Relaxed structures: amorphous SiO2/HfO2 with an oxide layer of 75% Sc and 25% Dy

Each slab has the added oxide between SiO2 below and HfO2 above. Learned potentials melted, quenched and relaxed it. DFT then relaxed only its middle, for up to 12 steps.

A slab (Dy2Hf24O108Sc6Si24), relaxed in r2SCAN:
164
Lattice="10.5 0 0 0 10.5 0 0 0 29" pbc="T T F"
O 5.676 0.878 5.338
O 5.989 3.707 5.47
O 4.788 8.552 5.554
O 7.83 5.786 5.746
O 5.156 6.067 6.101
Si 5.959 2.256 6.22
Si 6.423 5.077 6.247
O -0.001 6.681 6.193
O 2.629 6.923 6.233
Si 5.198 10.013 6.157
Si 4.192 7.309 6.46
O 2.158 2.069 6.615
O 1.403 4.589 6.61
Si 8.938 6.659 6.601
O 8.448 8.192 6.594
O 8.978 0.225 6.829
O 7.445 2.252 6.844
O 3.774 10.405 6.827
Si 1.363 6.176 6.933
O 10.113 2.678 7.136
O 6.44 9.789 7.179
O 4.737 2.256 7.321
Si 1.163 3.161 7.296
Si 3.377 1.341 7.41
Si 8.837 1.728 7.441
Si 8.029 9.513 7.386
O 6.666 4.734 7.841
O 8.926 6.031 8.111
O 4.245 7.67 8.058
O 1.363 6.406 8.561
O 6.693 7.176 8.682
Si 7.486 5.762 8.795
O 2.813 1.052 8.908
O 1.645 3.34 8.852
O 8.643 1.626 9.049
O 8.263 9.516 8.997
Si 5.213 7.354 9.298
Si 2.615 2.443 9.752
Si 8.344 0.293 10.005
O 4.644 5.98 9.952
O 4.027 3.284 10.054
O 7.668 5.06 10.239
Sc 0.81 6.777 10.365
O 5.232 8.564 10.395
O 6.899 0.191 10.815
Si 4.178 4.722 10.847
O 10.223 5.289 11.019
O 10.025 8.152 11.017
O 1.813 2.242 11.15
O 9.484 0.187 11.165
Si 5.755 9.711 11.438
O 2.673 4.784 11.528
Si 8.733 5.162 11.507
O 2.304 7.468 11.493
O 4.569 0.244 11.966
Si 10.027 9.382 12.014
O 5.242 4.852 12.087
Si 2.108 3.419 12.22
O 8.046 6.352 12.374
O 8.776 3.839 12.54
Sc 6.24 6.603 12.735
O 6.281 8.78 12.701
O 1.035 9.495 12.717
O 3.466 2.781 12.938
Si 1.93 8.101 12.886
Si 4.229 1.282 13.176
O 0.937 3.775 13.226
O 9.14 9.251 13.418
O 5.619 1.949 13.726
Si 9.891 3.682 13.694
O 3.254 8.299 13.831
O 0.949 7.152 13.88
Sc 4.937 3.995 13.952
O 3.237 0.68 14.277
O 9.865 2.22 14.428
Sc 7.319 9.442 14.397
O 6.275 5.667 14.504
O 9.62 4.833 14.838
O 3.765 5.359 14.793
Sc 10.266 8.384 15.002
O 5.541 10.137 15.265
Hf 3.419 9.574 15.391
O 8.106 0.504 15.496
Sc 6.182 1.556 15.658
Si 9.037 1.801 15.736
Dy 2.251 6.588 15.661
O 8.168 8.241 15.727
O 1.513 8.924 15.77
O 5.069 3.348 15.932
O 7.868 2.909 15.983
Hf 5.271 5.777 16.201
Si 10.244 5.147 16.286
O 4.145 7.651 16.266
O 1.245 4.502 16.369
O 10.453 6.741 16.559
O 9.906 1.788 17.154
O 3.733 5.089 17.492
O 3.344 10.024 17.529
O 9.591 4.411 17.584
O 6.205 7.142 17.562
O 2.792 2.318 17.728
O 6.405 4.636 17.717
Hf 7.822 8.508 17.683
O 6.264 1.937 17.76
O 9.724 9.316 17.805
O 6.188 9.666 17.895
Hf 1.01 3.165 17.984
Hf 4.608 3.204 17.984
Hf 7.954 3.251 18.068
Hf 4.509 8.381 18.191
O 2.36 7.302 18.409
Dy 0.204 7.627 18.806
O 8.373 7.022 18.935
Hf 9.826 0.321 19.217
Hf 2.86 0.59 19.191
Hf 6.33 0.558 19.336
O 0.951 1.578 19.297
O 8.216 1.639 19.283
Hf 3.127 5.706 19.327
Hf 6.662 5.928 19.32
O 1.418 4.471 19.448
O 4.537 1.669 19.467
O 4.773 6.939 19.6
O 4.662 4.323 19.746
O 1.012 9.52 19.738
O 8.042 9.669 19.723
O 7.882 4.342 19.759
O 4.504 9.689 19.8
O 2.861 0.333 21.39
O 6.361 0.336 21.391
O 9.854 0.337 21.391
O 2.862 5.582 21.389
O 6.36 5.585 21.389
O 9.853 5.586 21.39
O 2.866 3.057 21.581
O 6.366 3.059 21.587
O 9.865 3.061 21.587
O 2.867 8.307 21.582
O 6.367 8.31 21.587
O 9.864 8.311 21.587
Hf 1.116 4.173 21.873
Hf 4.616 4.174 21.874
Hf 8.114 4.176 21.876
Hf 1.116 9.423 21.874
Hf 4.617 9.424 21.875
Hf 8.114 9.427 21.878
Hf 2.866 1.587 22.974
Hf 6.366 1.589 22.977
Hf 9.865 1.59 22.976
Hf 2.866 6.837 22.972
Hf 6.366 6.837 22.975
Hf 9.865 6.84 22.975
O 1.112 0.294 23.343
O 4.616 0.294 23.346
O 1.112 5.544 23.342
O 4.615 5.543 23.345
O 8.111 5.546 23.348
O 8.111 0.297 23.351
O 1.118 2.735 23.4
O 4.614 2.736 23.401
O 8.117 2.739 23.402
O 1.118 7.985 23.399
O 4.615 7.985 23.401
O 8.117 7.988 23.403

A slab (Dy2Hf24O108Sc6Si24), relaxed in r2SCAN:
164
Lattice="10.5 0 0 0 10.5 0 0 0 29" pbc="T T F"
O 8.543 4.627 5.428
O 10.306 6.548 5.45
O 1.223 1.496 5.459
O 0.797 4.043 5.452
O 3.434 2.932 5.743
O 5.775 4.204 5.689
O 0.224 9.252 5.788
Si 10.056 5 5.932
Si 1.808 2.898 6.068
Si 1.114 0.074 6.24
Si 7.151 4.893 6.252
O 6.842 6.506 6.284
O 2.092 7.518 6.28
Si 0.482 7.724 6.332
O 2.669 10.062 6.294
Si 4.738 3.371 6.646
O 4.549 8.046 6.59
Si 3.081 8.616 6.928
Si 5.918 7.465 7.221
O 5.706 2.26 7.416
O 0.391 0.531 7.609
O 10.038 4.964 7.564
O 1.788 3.089 7.706
O 7.397 4.171 7.699
O 6.677 8.809 7.703
O 8.363 1.619 7.794
O 4.088 4.281 7.842
O 0.072 7.45 7.908
Si 7.131 2.637 8.183
Si 9.507 0.617 8.416
O 5.611 6.534 8.513
O 2.691 8.867 8.493
O 8.942 9.605 8.521
Si 2.647 4.184 8.578
O 1.87 5.605 8.568
Si 0.286 5.98 8.588
Si 7.537 9.067 9.049
O 6.757 2.738 9.777
O 6.816 10.307 9.77
O 9.951 0.951 9.936
Si 5.836 7.053 9.995
O 7.331 7.733 9.95
Si 3.328 8.928 10.013
O 10.316 5.875 10.141
O 2.489 3.933 10.151
O 4.401 7.726 10.341
O 4.272 10.204 10.395
O 9.965 3.346 10.643
O 4.236 2.405 10.843
Si 5.808 10.239 11.046
Si 5.819 2.488 11.07
O 2.125 8.7 11.053
Si 10.409 1.874 11.164
O 5.845 5.969 11.177
Si 9.863 4.81 11.294
O 1.531 1.888 11.428
Si 2.791 2.927 11.373
O 8.306 5.174 11.514
O 6.138 1.119 11.814
O 6.193 9.036 11.974
Si 6.872 5.123 12.102
O 6.15 3.662 12.185
O 9.555 1.466 12.487
Si 1.978 8.648 12.686
O 3.006 3.735 12.754
O 0.023 4.739 12.763
Dy 5.177 7.628 13.102
O 1.129 9.953 13.097
O 1.341 7.29 13.265
O 3.413 8.777 13.447
Sc 1.815 5.37 13.491
O 6.564 5.732 13.553
O 3.689 6.038 13.822
Sc 4.779 4.348 13.927
Si 8.926 1.156 13.959
O 7.49 0.468 14.196
Si 1.076 0.056 14.605
O 5.048 2.553 14.715
O 8.608 2.58 14.729
O 9.985 0.294 14.83
O 1.875 1.447 14.755
Sc 9.942 4.087 15.141
O 5.371 7.765 15.242
O 1.373 4.9 15.386
Dy 3.174 7.611 15.478
Hf 6.642 1.665 15.577
Sc 6.756 6.303 15.637
O 5.289 4.998 15.732
O 8.544 5.26 15.71
O 1.683 9.491 15.692
Sc 3.516 1.698 15.773
O 5.108 0.373 15.969
O 10.312 3.433 17.116
O 6.632 3.178 17.193
O 3.388 3.308 17.207
O 3.259 5.997 17.345
O 7.229 0.726 17.359
O 3.459 8.665 17.434
O 3.135 0.713 17.531
O 10.309 8.63 17.527
O 6.971 8.681 17.476
O 10.37 0.63 17.589
Hf 1.544 4.688 17.557
O 6.803 5.88 17.62
O 10.419 5.903 17.6
Hf 5.057 4.558 17.711
Hf 5.206 9.777 17.703
Sc 8.654 4.733 17.768
Hf 1.536 9.831 17.813
Hf 8.705 9.81 17.948
Hf 3.278 2.045 19.027
Hf 6.875 2.027 18.967
Hf 10.329 2.071 18.953
O 1.568 3.186 19.026
Hf 3.383 7.22 19.031
O 8.579 3.144 19.091
Hf 10.383 7.238 19.06
Hf 6.897 7.288 19.086
O 5.072 3.1 19.206
O 1.659 8.387 19.235
O 5.205 0.559 19.294
O 5.143 8.335 19.254
O 1.682 5.841 19.436
O 5.009 5.801 19.426
O 8.62 8.418 19.398
O 1.596 0.647 19.504
O 8.595 0.623 19.502
O 8.615 5.907 19.483
O 3.36 1.75 21.126
O 6.865 1.75 21.126
O 10.354 1.753 21.131
O 3.369 7.005 21.131
O 6.864 7.003 21.135
O 10.363 7.005 21.14
O 3.364 4.476 21.317
O 6.863 4.475 21.326
O 10.361 4.479 21.329
O 3.36 9.725 21.325
O 6.863 9.722 21.327
O 10.359 9.725 21.332
Hf 1.61 0.342 21.614
Hf 5.112 0.339 21.609
Hf 8.61 0.342 21.615
Hf 1.614 5.595 21.616
Hf 5.114 5.594 21.614
Hf 8.611 5.595 21.622
Hf 3.362 3.007 22.708
Hf 6.861 3.002 22.712
Hf 10.36 3.007 22.716
Hf 3.362 8.256 22.718
Hf 6.861 8.255 22.722
Hf 10.361 8.258 22.725
O 1.609 1.715 23.082
O 5.112 1.711 23.078
O 8.607 1.712 23.089
O 1.615 4.155 23.138
O 5.109 4.153 23.138
O 8.609 4.154 23.146
O 1.62 6.963 23.09
O 5.113 6.961 23.091
O 8.611 6.962 23.097
O 1.611 9.406 23.146
O 5.111 9.404 23.142
O 8.609 9.406 23.15

A slab (Dy2Hf24O108Sc6Si24), relaxed in r2SCAN:
164
Lattice="10.5 0 0 0 10.5 0 0 0 29" pbc="T T F"
O 5.078 5.465 5.326
O 4.267 8.167 5.272
O 4.216 2.88 5.401
O 3.462 0.288 5.515
O 9.48 2.924 5.712
O 1.594 2.156 5.795
O 6.843 3.628 5.765
O 1.657 8.867 5.911
Si 5.261 3.991 6.026
Si 5.203 6.975 5.951
Si 3.259 9.254 6.022
O 10.28 0.239 6.148
Si 3.172 1.799 6.072
O 6.788 7.422 6.054
O 8.656 5.58 6.235
Si 0.085 1.847 6.344
Si 8.335 3.964 6.339
O 9.494 8.159 6.284
Si 0.212 9.227 6.635
Si 8.275 7.118 6.715
O 4.516 6.729 7.391
O 4.916 3.97 7.638
O 3.715 9.208 7.593
O 3.427 1.845 7.682
O 0.013 2.103 7.945
O 8.313 3.641 7.92
O 8.092 7.309 8.336
O 0.502 9.185 8.253
Si 3.869 7.798 8.391
Si 4.4 2.756 8.611
Si 9.313 2.744 8.813
O 2.362 7.375 8.819
Si 9.595 8.218 8.879
O 5.733 1.923 9.006
O 8.316 1.706 9.578
O 10.372 7.043 9.648
O 8.909 9.469 9.589
O 4.749 7.682 9.784
O 3.624 3.324 9.909
O 9.902 3.75 9.932
O 1.757 5.233 10.049
Si 1.444 6.826 10.024
Si 6.81 1.631 10.174
O 6.828 0.074 10.805
Si 2.872 4.41 10.882
Si 8.279 9.74 11.029
O 8.261 5.487 11.173
Si 9.524 4.455 11.348
O 3.873 5.604 11.342
Si 4.707 6.979 11.271
O 1.751 7.734 11.327
O 6.418 2.63 11.365
O 7.762 8.311 11.572
O 2.683 10.306 11.736
O 6.087 6.58 11.966
Si 7.687 6.737 12.042
O 2.299 3.523 12.132
O 0.166 5.306 12.095
O 9.243 10.463 12.052
O 4.135 8.208 12.226
Si 2.539 8.786 12.283
O 9.414 3.175 12.401
Sc 2.59 1.543 12.63
Dy 5.688 9.937 12.935
O 4.625 1.492 13.028
Si 6.043 2.402 12.969
Sc 9.225 1.439 13.34
O 7.135 1.237 13.399
O 8.417 6.787 13.467
O 5.995 3.814 13.671
Hf 0.562 4.162 13.725
O 0.928 1.624 13.788
O 2.06 8.797 13.793
O 1.526 5.712 14.566
O 6.18 8.931 14.586
O 9.357 4.595 14.672
Si 8.645 6.005 14.892
O 9.233 1.736 15.458
Dy 1.262 7.818 15.51
O 1.197 3.359 15.567
Sc 5.999 4.186 15.628
O 7.165 6.018 15.556
O 9.567 6.981 15.843
O 6.591 2.283 15.876
Hf 0.869 1.432 16.029
O 4.035 3.75 15.982
Sc 7.163 8.237 16.055
O 0.427 9.972 16.099
Si 7.828 1.345 16.269
Hf 2.379 4.845 16.253
O 7.97 10.216 16.44
O 3.014 6.788 16.544
O 2.392 1.679 17.506
O 5.952 7.982 17.607
O 0.657 5.03 17.65
O 5.681 5.01 17.664
O 0.583 8.093 17.752
Hf 9.78 9.813 17.85
O 10.418 1.384 17.858
O 7.931 1.759 17.871
O 8.511 8.177 17.913
Sc 4.201 2.919 18.043
O 8.43 4.845 17.982
Hf 4.428 6.634 18.128
O 4.952 0.893 18.162
O 3.206 4.768 18.164
Hf 9.695 6.471 18.173
O 3.571 8.736 18.274
Sc 9.421 3.148 18.388
Si 4.338 10.059 18.879
Hf 1.538 1.456 19.376
O 5.749 3.049 19.404
Hf 6.87 4.811 19.357
Hf 7.048 8.215 19.4
Hf 1.763 8.286 19.416
O 0.614 10.017 19.423
Hf 6.772 1.276 19.464
Hf 1.705 4.834 19.482
O 0.472 3.185 19.654
O 0.537 6.577 19.731
O 5.78 6.568 19.73
O 8.245 10.12 19.691
O 3.073 6.651 19.816
O 5.685 9.79 19.766
O 2.996 2.952 19.854
O 8.343 6.572 19.862
O 3.095 10.405 19.901
O 8.202 3.064 19.956
O 1.874 1.345 21.54
O 7.124 1.342 21.541
O 1.874 4.843 21.542
O 7.121 4.844 21.542
O 1.874 8.344 21.54
O 7.124 8.34 21.54
O 4.401 1.344 21.741
O 9.654 1.341 21.74
O 4.402 4.847 21.74
O 9.652 4.838 21.741
O 4.402 8.345 21.738
O 9.652 8.341 21.738
Hf 3.291 3.095 22.025
Hf 8.541 3.09 22.026
Hf 3.29 6.596 22.025
Hf 8.541 6.591 22.025
Hf 3.291 10.093 22.025
Hf 8.542 10.092 22.025
Hf 0.63 1.339 23.128
Hf 5.877 1.342 23.128
Hf 0.627 4.839 23.128
Hf 5.876 4.844 23.129
Hf 0.626 8.34 23.127
Hf 5.879 8.342 23.127
O 1.925 3.091 23.498
O 7.172 3.092 23.497
O 1.925 6.594 23.499
O 7.176 6.595 23.5
O 9.985 6.59 23.55
O 1.925 10.092 23.498
O 7.174 10.095 23.497
O 4.731 3.096 23.553
O 9.984 3.089 23.553
O 4.734 6.596 23.552
O 4.733 10.092 23.552
O 9.984 10.09 23.552

A slab (Dy2Hf24O108Sc6Si24), relaxed in r2SCAN:
164
Lattice="10.5 0 0 0 10.5 0 0 0 29" pbc="T T F"
O 6.141 0.869 5.282
O 4.824 8.987 5.403
O 6.362 3.542 5.509
O 5.346 5.989 5.461
O 8.602 1.873 5.569
O 3.577 0.885 5.903
Si 7.016 2.098 5.909
Si 4.957 0.007 6.011
O 0.947 1.643 6.043
O 10.083 3.88 6.032
O 1.465 5.712 6.137
O 9.335 6.486 6.093
Si 5.143 7.518 6.071
Si 9.977 2.309 6.378
Si 5.979 4.816 6.439
Si 10.425 5.354 6.589
O 6.708 7.78 6.551
Si 2.174 0.802 6.723
O 1.809 9.721 6.695
O 3.753 7.246 6.934
Si 7.979 6.825 6.969
O 7.331 5.355 7.158
Si 2.366 6.455 7.288
O 6.782 2.084 7.522
O 5.356 10.391 7.608
O 5.014 4.557 7.719
O 1.222 7.476 7.833
O 9.706 1.882 7.925
Si 1.21 9.049 8.043
O 10.347 5.186 8.204
O 2.41 1.189 8.319
O 8.545 7.534 8.289
O 10.334 9.829 8.318
Si 6.513 0.741 8.379
O 2.702 5.34 8.415
O 7.905 10.429 8.398
Si 9.359 0.531 8.759
Si 4.13 4.897 9.036
O 2.095 9.402 9.383
Si 2.467 0.435 9.761
Si 10.293 4.973 9.783
Si 8.278 7.031 9.819
O 6.216 1.101 9.928
O 4.128 3.623 10.033
O 4.389 6.189 9.961
O 6.706 6.881 9.962
O 8.815 5.522 10.15
O 0.025 3.436 10.167
O 9.468 1 10.305
O 3.855 0.372 10.58
O 0.777 5.886 10.681
O 1.49 1.252 10.752
Si 0.072 2.024 10.941
O 8.804 8.076 10.925
Si 5.594 6.434 11.011
Si 5.255 0.88 11.184
Si 4.567 3.819 11.599
O 5.761 4.934 11.703
O 5.059 2.299 12.029
O 2.466 7.318 11.968
O 5.368 7.632 12.048
Si 1.111 6.516 12.136
O 10.314 2.325 12.494
Si 8.955 7.767 12.541
O 5.668 10.488 12.463
O 3.373 4.141 12.573
O 0.065 7.615 12.725
O 8.298 6.356 12.98
Hf 3.787 8.039 13.196
O 0.984 5.277 13.26
O 8.374 8.998 13.404
Dy 9.33 4.69 13.772
Sc 6.586 9.441 13.936
O 3.307 9.801 13.926
Dy 4.194 1.202 14.049
O 2.235 2.144 14.179
O 3.497 6.337 14.222
Sc 0.248 1.697 14.293
Hf 2.478 4.262 14.35
O 8.573 2.774 14.4
O 5.4 8.111 14.757
O 4.499 3.298 15.118
O 0.536 3.488 15.3
O 6.185 0.431 15.389
O 9.677 0.551 15.706
Sc 7.856 1.653 15.738
Sc 4.66 6.64 15.722
O 9.353 5.193 16.034
O 2.606 5.144 16.177
O 6.098 5.232 16.184
Si 5.344 3.766 16.377
Si 10.118 3.865 16.571
O 6.473 2.76 17.013
O 9.179 2.68 17.169
Sc 5.769 0.381 17.633
O 4.128 9.55 17.582
Hf 9.88 0.542 17.689
O 4.125 1.622 17.722
O 1.106 1.715 17.742
O 4.512 4.261 17.727
O 0.978 9.683 17.672
O 7.811 0.746 17.832
O 4.312 6.812 17.794
O 0.879 6.949 17.807
O 7.703 7.188 17.797
O 0.43 4.385 17.944
Sc 9.443 6.135 17.885
Hf 2.481 5.653 18.032
Hf 2.619 0.271 18.164
Hf 6.33 5.578 18.335
O 8.166 4.675 18.559
Hf 7.694 2.706 19.007
O 6.107 9.399 19.119
O 9.483 9.495 19.114
Hf 4.322 8.288 19.233
Hf 0.975 2.91 19.331
Hf 4.378 2.92 19.3
Hf 0.825 8.319 19.263
O 2.594 4.142 19.389
Hf 7.812 8.42 19.372
O 6.071 4.056 19.627
O 6.009 1.582 19.651
O 9.599 1.916 19.651
O 2.606 9.442 19.658
O 2.578 1.629 19.806
O 2.581 6.945 19.75
O 6.04 6.934 19.804
O 9.587 7.007 19.77
O 0.817 2.839 21.415
O 4.311 2.842 21.413
O 7.819 2.839 21.412
O 0.816 8.088 21.41
O 4.311 8.091 21.41
O 7.819 8.089 21.408
O 0.82 0.312 21.605
O 4.319 0.316 21.604
O 7.82 0.314 21.606
O 0.822 5.561 21.606
O 4.319 5.565 21.605
O 7.821 5.563 21.6
Hf 2.569 1.433 21.898
Hf 6.07 1.431 21.896
Hf 9.571 1.43 21.898
Hf 2.569 6.682 21.896
Hf 6.071 6.681 21.891
Hf 9.572 6.68 21.893
Hf 0.82 4.095 22.999
Hf 4.319 4.098 22.996
Hf 7.821 4.097 22.993
Hf 0.819 9.344 22.995
Hf 4.319 9.347 22.994
Hf 7.82 9.343 22.993
O 2.568 2.806 23.37
O 6.069 2.806 23.364
O 9.57 2.803 23.368
O 2.572 5.248 23.426
O 6.072 5.246 23.42
O 9.569 5.246 23.422
O 2.567 8.055 23.366
O 6.069 8.055 23.359
O 9.569 8.052 23.362
O 2.571 10.497 23.424
O 6.069 10.495 23.423
O 9.57 10.493 23.424

A slab (Dy2Hf24O108Sc6Si24), relaxed in r2SCAN:
164
Lattice="10.5 0 0 0 10.5 0 0 0 29" pbc="T T F"
O 1.266 4.502 5.334
O 0.423 7.21 5.443
O 9.204 5.132 5.511
O 2.024 1.841 5.66
O 6.231 4.824 5.699
O 1.295 9.807 5.728
O 7.524 7.031 5.768
O 6.347 9.361 5.849
Si 0.225 5.643 5.899
O 9.134 9.117 5.883
O 3.734 3.728 6.043
Si 7.704 5.474 6.106
Si 2.143 3.384 6.163
Si 0.193 8.676 6.168
Si 7.675 8.526 6.33
O 3.873 10.435 6.251
Si 2.305 0.413 6.393
Si 4.957 4.532 6.728
Si 5.14 9.681 6.925
O 4.251 5.845 7.366
O 0.579 5.734 7.493
O 1.551 3.405 7.705
O 7.866 5.01 7.654
O 4.654 8.32 7.664
O 0.396 8.59 7.759
O 5.615 3.677 7.945
O 2.048 0.667 7.977
O 7.579 8.41 7.955
O 5.914 10.472 8.126
O 7.849 2.363 8.394
Si 7.139 3.821 8.474
Si 4.088 7.032 8.454
Si 1.022 4.642 8.617
O 2.556 7.418 8.804
Si 7.001 9.549 8.949
Si 1.189 8.236 9.107
Si 2.417 0.207 9.538
O 2.402 4.891 9.524
O 8.103 0.005 9.631
O 10.353 4.693 9.75
O 4.644 6.365 9.805
O 3.731 9.736 9.825
Si 7.947 1.647 9.86
O 1.264 9.641 9.925
O 7.088 4.346 9.997
O 0.19 7.298 10
O 6.135 8.924 10.143
O 6.453 1.949 10.523
Si 3.668 5.199 10.514
O 2.613 1.381 10.662
O 4.594 3.852 10.727
Si 10.176 5.967 10.81
O 9.043 1.825 10.982
Si 6.128 3.485 10.973
Si 4.847 9.424 10.959
O 8.734 6.022 11.524
O 4.806 0.295 11.86
O 3.342 5.747 11.944
Sc 8.67 0.065 12.023
Si 3.344 1.107 12.119
O 0.68 5.828 12.079
O 4.858 8.326 12.2
O 7.581 8.924 12.314
O 6.734 3.763 12.488
O 2.499 0.029 12.971
Si 6.344 8.297 13.044
O 7.336 1.161 13.151
O 3.941 2.176 13.151
O 10.096 10.18 13.175
Sc 8.055 5.57 13.3
O 6.401 6.777 13.544
Si 7.481 2.708 13.559
Si 0.712 6.281 13.62
Dy 3.689 6.712 13.733
O 1.369 7.778 13.826
O 8.815 3.49 13.93
Sc 5.319 1.018 14.069
Hf 1.131 9.787 14.156
O 5.993 9.316 14.329
O 1.837 5.407 14.369
O 9.781 6.035 14.35
O 6.402 2.639 14.804
O 4.336 5.244 15.145
O 7.584 5.148 15.617
O 3.998 8.023 15.574
Sc 2.574 4.188 15.738
O 4.611 0.159 15.818
O 0.839 0.281 15.778
Sc 9.591 4.254 15.757
Si 5.163 9.112 15.759
O 0.87 3.162 16.041
Hf 5.806 4.268 15.966
O 4.019 2.903 16.238
O 6.028 8.482 16.995
Hf 0.579 1.508 17.328
O 9.152 2.972 17.339
O 9.75 5.502 17.445
O 2.436 5.457 17.471
Dy 7.781 6.847 17.489
O 9.657 8.116 17.502
O 6.233 3.056 17.599
O 5.716 5.649 17.553
Sc 4.034 7.038 17.585
O 2.269 8.182 17.582
O 9.327 0.442 17.658
Hf 4.353 1.545 17.684
O 6.124 0.514 17.801
O 2.504 0.757 17.756
Hf 0.725 7.004 18.058
Hf 7.755 1.684 18.175
O 0.854 3.125 18.855
O 4.097 3.096 19.029
Hf 9.526 4.208 19.076
O 4.293 8.371 19.051
O 7.656 8.351 19.137
Hf 5.993 9.473 19.132
Hf 9.468 9.467 19.105
Hf 2.439 9.626 19.103
Hf 2.499 4.302 19.197
Hf 5.948 4.383 19.175
O 7.745 5.566 19.383
O 0.681 0.334 19.472
O 0.701 8.323 19.549
O 4.239 0.343 19.585
O 7.829 3.067 19.589
O 0.722 5.601 19.609
O 4.2 5.593 19.618
O 7.779 0.323 19.689
O 5.986 4.448 21.247
O 2.482 4.457 21.244
O 9.482 4.452 21.244
O 2.477 9.703 21.243
O 5.984 9.699 21.249
O 9.474 9.702 21.247
O 2.483 1.727 21.445
O 9.481 1.727 21.448
O 2.481 6.979 21.429
O 5.98 6.973 21.437
O 9.478 6.977 21.433
O 5.983 1.724 21.452
Hf 0.73 0.613 21.733
Hf 4.23 0.613 21.739
Hf 7.731 0.61 21.74
Hf 0.729 5.862 21.722
Hf 4.228 5.86 21.727
Hf 7.73 5.858 21.727
Hf 2.483 3.199 22.829
Hf 5.984 3.195 22.834
Hf 9.484 3.198 22.832
Hf 2.479 8.443 22.823
Hf 5.981 8.44 22.827
Hf 9.479 8.441 22.826
O 0.732 4.487 23.195
O 4.23 4.486 23.199
O 7.734 4.485 23.202
O 0.73 7.291 23.249
O 0.726 9.732 23.198
O 4.225 9.731 23.201
O 7.728 9.729 23.207
O 0.734 2.047 23.261
O 4.232 2.047 23.266
O 7.734 2.045 23.268
O 4.227 7.291 23.253
O 7.729 7.289 23.254

A slab (Dy2Hf24O108Sc6Si24), relaxed in r2SCAN:
164
Lattice="10.5 0 0 0 10.5 0 0 0 29" pbc="T T F"
O 4.432 2.27 5.241
O 1.666 3.479 5.358
O 6.175 0.134 5.527
O 9.395 3.806 5.585
O 7.003 2.709 5.659
O 8.606 9.774 5.91
Si 5.783 1.675 5.968
Si 3.135 2.977 5.974
O 7.207 5.324 6.201
O 6.801 7.912 6.183
O 0.163 8.031 6.233
Si 0.353 3.848 6.31
Si 7.929 3.869 6.312
Si 7.053 9.508 6.353
O 0.58 0.2 6.467
O 3.737 4.37 6.539
Si 10.016 9.482 6.65
O 2.503 6.864 6.686
O 0.433 5.36 6.926
O 2.725 1.775 6.98
Si 6.63 6.561 7.088
Si 0.928 6.899 7.139
Si 3.577 5.791 7.285
O 5.041 6.431 7.377
Si 1.262 1.297 7.469
O 0.365 2.667 7.456
O 5.627 1.62 7.603
O 8.175 3.65 7.898
O 6.676 9.743 7.926
O 9.646 9.429 8.218
O 7.392 6.573 8.533
Si 6.426 0.661 8.661
O 2.892 5.455 8.717
O 0.65 7.372 8.694
O 1.536 0.612 8.898
O 7.923 1.244 8.923
Si 8.187 2.807 9.253
Si 10.164 8.467 9.421
O 5.574 0.49 9.989
Si 7.444 7.198 10.028
O 6.87 3.35 10.081
Si 3.206 4.991 10.221
O 8.951 7.77 10.217
O 9.414 2.991 10.321
O 6.278 8.242 10.274
Si 1.727 10.361 10.3
O 2.971 3.362 10.381
O 4.711 5.5 10.469
O 0.389 9.443 10.522
O 3.027 9.479 10.455
Sc 4.926 9.427 10.906
O 7.165 6.05 11.174
O 1.67 1.125 11.377
O 2.308 5.648 11.408
Si 2.679 2.384 11.646
Si 6.784 3.261 11.656
Si 5.652 5.825 11.749
Si 9.658 3.348 11.916
O 0.008 4.708 12.067
O 4.002 1.671 12.157
O 6.583 1.765 12.233
O 5.738 4.263 12.413
O 8.141 3.661 12.512
Si 1.509 4.952 12.635
O 5.073 6.957 12.707
O 10.28 2.213 12.824
O 2.167 3.39 12.861
Si 5.27 1.122 12.963
O 5.192 10.007 12.967
Sc 10.292 0.219 13.2
O 0.621 8.946 13.431
O 1.587 5.61 14.07
O 8.752 0.481 14.334
O 5.35 1.85 14.384
Sc 6.819 3.389 14.397
Dy 4.794 8.22 14.387
O 1.212 0.377 14.853
Si 1.257 9.196 14.892
O 6.454 5.111 14.978
O 2.753 8.541 15.139
Dy 1.493 2.584 15.2
O 4.167 6.253 15.692
O 6.332 7.577 15.849
Sc 2.173 6.246 15.881
O 0.325 8.482 16.035
O 10.002 2.533 16.148
Si 5.751 6.053 16.079
Hf 8.441 1.009 16.16
O 3.419 2.431 16.225
O 7.027 2.647 16.218
O 6.667 10.449 16.257
Sc 5.159 1.405 16.383
O 1.766 4.395 16.638
O 5.98 5.341 17.532
Sc 6.88 8.862 17.531
O 8.983 10.108 17.548
O 4.436 10.474 17.702
O 1.861 7.188 17.825
O 1.464 1.937 17.925
Hf 3.013 3.304 18.046
O 8.532 7.58 17.968
Hf 10.372 8.61 18.002
Hf 10.286 3.173 18.092
O 5.104 7.83 18.118
O 1.599 9.78 18.058
O 8.485 2.049 18.16
O 5.128 2.536 18.155
O 8.837 4.624 18.306
Hf 6.978 3.511 18.387
Hf 3.354 8.842 18.392
O 3.604 5.043 18.999
O 1.121 4.296 19.128
O 6.757 10.188 19.226
Hf 5.216 6.261 19.423
Hf 1.513 0.681 19.543
Hf 5.035 0.88 19.509
Hf 1.792 6.068 19.513
Hf 8.45 6.261 19.48
Hf 8.562 0.586 19.558
O 10.252 9.935 19.734
O 6.773 4.903 19.816
O 10.406 7.101 19.771
O 10.298 2.046 19.931
O 3.232 2.154 19.879
O 3.368 10.095 19.948
O 6.818 2.145 20.015
O 3.373 7.409 20.004
O 6.871 7.427 20.025
O 1.589 0.968 21.628
O 5.09 0.972 21.628
O 8.597 0.968 21.628
O 1.588 6.218 21.629
O 5.087 6.22 21.627
O 8.597 6.219 21.628
O 1.589 3.496 21.824
O 5.085 3.499 21.821
O 8.586 3.496 21.826
O 1.585 8.746 21.827
O 5.085 8.748 21.824
O 8.582 8.745 21.826
Hf 3.336 2.385 22.111
Hf 6.835 2.386 22.112
Hf 10.337 2.383 22.111
Hf 3.334 7.635 22.113
Hf 6.833 7.635 22.114
Hf 10.334 7.633 22.114
Hf 1.588 4.97 23.213
Hf 5.086 4.97 23.211
Hf 8.589 4.97 23.212
Hf 1.586 10.22 23.213
Hf 5.086 10.221 23.213
Hf 8.586 10.219 23.213
O 3.336 1.015 23.584
O 6.838 1.015 23.582
O 10.338 1.013 23.586
O 3.338 3.824 23.637
O 6.834 3.825 23.637
O 10.338 3.824 23.635
O 3.336 6.266 23.586
O 6.837 6.264 23.583
O 10.338 6.264 23.588
O 3.337 9.075 23.638
O 6.832 9.074 23.64
O 10.333 9.073 23.638
